Relaxed structures: SrNiAs2

Films of SrNiAs2 were cut with (001) or (100) faces. Each has the bulk's composition, and bare surfaces. Indices refer to the conventional cell of the ordered crystal (Cmcm). The in-plane lattice was held at the bulk's, and all atoms relaxed.

SrNiAs2 (Cmcm), relaxed in PBEsol:
{"group": "Cmcm", "cell": {"a": 4.368, "b": 16.284, "c": 4.364}, "sites": [["As", "4c", 0, 0.2506, 0.75], ["As", "4c", 0, 0.4564, 0.25], ["Ni", "4c", 0, 0.3133, 0.25], ["Sr", "4c", 0, 0.1059, 0.25]]}

The (100) surface of SrNiAs2 (Cmcm), 8.7 Å film, relaxed in r2SCAN:
32
Lattice="16.3587 0 0 0 4.4123 0 0 0 19.5172" pbc="T T F"
As 0.679 1.103 6.433
Sr 6.15 1.103 6.425
As 12.518 1.103 6.446
As 3.841 3.309 6.446
Sr 10.208 3.309 6.425
As 15.679 3.309 6.433
Ni 2.958 1.103 6.725
Ni 13.401 3.309 6.725
As 8.905 1.103 8.398
As 7.454 3.309 8.398
Ni 11.284 1.103 8.595
Ni 5.074 3.309 8.595
As 4.121 1.103 8.728
As 12.238 3.309 8.728
Sr 14.702 1.103 8.765
Sr 1.657 3.309 8.765
Sr 6.522 1.103 10.752
As 12.3 1.103 10.79
As 4.059 3.309 10.79
Sr 9.836 3.309 10.752
Ni 3.105 1.103 10.923
Ni 13.254 3.309 10.923
As 0.726 1.103 11.119
As 15.633 3.309 11.119
Ni 11.138 1.103 12.792
Ni 5.221 3.309 12.792
As 4.339 1.103 13.072
As 8.859 1.103 13.084
Sr 14.33 1.103 13.092
Sr 2.029 3.309 13.092
As 7.5 3.309 13.084
As 12.02 3.309 13.072

The (100) surface of SrNiAs2 (Cmcm), 8.7 Å film, relaxed in PBEsol:
32
Lattice="16.2826 0 0 0 4.3638 0 0 0 19.5172" pbc="T T F"
As 0.68 1.091 6.46
Sr 6.123 1.091 6.474
As 12.448 1.091 6.483
As 3.835 3.273 6.483
Sr 10.159 3.273 6.474
As 15.602 3.273 6.46
Ni 2.945 1.091 6.742
Ni 13.337 3.273 6.742
As 8.856 1.091 8.433
As 7.426 3.273 8.433
Ni 11.201 1.091 8.611
Ni 5.082 3.273 8.611
As 4.099 1.091 8.745
As 12.184 3.273 8.745
Sr 14.629 1.091 8.769
Sr 1.654 3.273 8.769
Sr 6.487 1.091 10.748
Sr 9.795 3.273 10.748
As 12.24 1.091 10.772
As 4.042 3.273 10.772
Ni 3.059 1.091 10.906
Ni 13.223 3.273 10.906
As 0.715 1.091 11.085
As 15.568 3.273 11.085
Ni 11.087 1.091 12.775
Ni 5.196 3.273 12.775
As 4.307 1.091 13.034
Sr 14.264 1.091 13.043
Sr 2.018 3.273 13.043
As 11.976 3.273 13.034
As 8.822 1.091 13.057
As 7.461 3.273 13.057
